Relaxed point defects in Ti2Ge (I4/mmm)

Each is one defect in a periodic cell, named by the atoms that it adds and removes. Nearby atoms may have rearranged, and its site needn't be the most stable one. Unless it was free, the lattice is the bulk crystal's, which may come from another functional.

One interstitial O atom (Ge16OTi32, net moment 3.4 μB), relaxed in r2SCAN with the lattice free:
49
Lattice="7.4296 7.4296 -0.0007 9.285 1.8588 7.1248 -11.1438 -11.1438 -14.2497" pbc="T T T"
Ge -7.424 -7.464 -12.296
Ge -3.678 -3.718 -12.291
Ti -5.551 -5.591 -11.796
Ti -1.834 -1.874 -11.748
Ti -3.698 -7.46 -9.665
Ti -7.406 -7.446 -9.688
Ti -3.697 -3.737 -9.675
Ti 0.03 -3.733 -9.661
Ge -5.549 -5.589 -9.154
Ge -1.84 -5.588 -9.142
Ge -1.84 -1.88 -9.132
Ge 1.861 -1.861 -9.148
Ti -1.795 -7.443 -7.155
Ti -3.696 -5.585 -7.159
Ti 0.014 -5.634 -7.156
Ti -1.844 -3.733 -7.151
Ti 1.761 -3.734 -7.156
Ti 0.014 -1.833 -7.15
Ti 3.734 -1.76 -7.157
Ti 1.834 -0.014 -7.161
Ge -1.842 -5.589 -5.169
Ge -1.84 -1.88 -5.155
Ge 1.862 -1.861 -5.164
Ge 1.88 1.84 -5.18
Ti 3.733 -0.03 -4.651
Ti 0.031 -3.731 -4.646
Ti 0.017 -0.023 -4.623
Ti 3.737 3.697 -4.637
Ti 1.875 1.835 -2.564
Ti -1.838 -1.878 -2.511
Ti 1.865 -1.879 -2.54
Ti 5.593 1.849 -2.536
Ge 0.036 -0.005 -2.016
Ge 3.738 -0.022 -2.018
Ge 3.718 3.678 -2.021
Ge 7.464 3.679 -2.023
Ti 3.74 -1.877 -0.035
Ti 1.882 0.023 -0.03
Ti 5.592 -0.026 -0.026
Ti 3.691 1.832 -0.031
Ti 7.492 1.833 -0.025
Ti 5.591 3.58 -0.031
Ti 9.311 3.652 -0.036
O 5.592 5.552 -0.039
Ti 7.565 5.553 -0.032
Ge 3.736 -0.023 1.956
Ge 7.464 3.68 1.961
Ti 5.594 1.849 2.478
Ti 9.295 5.552 2.474
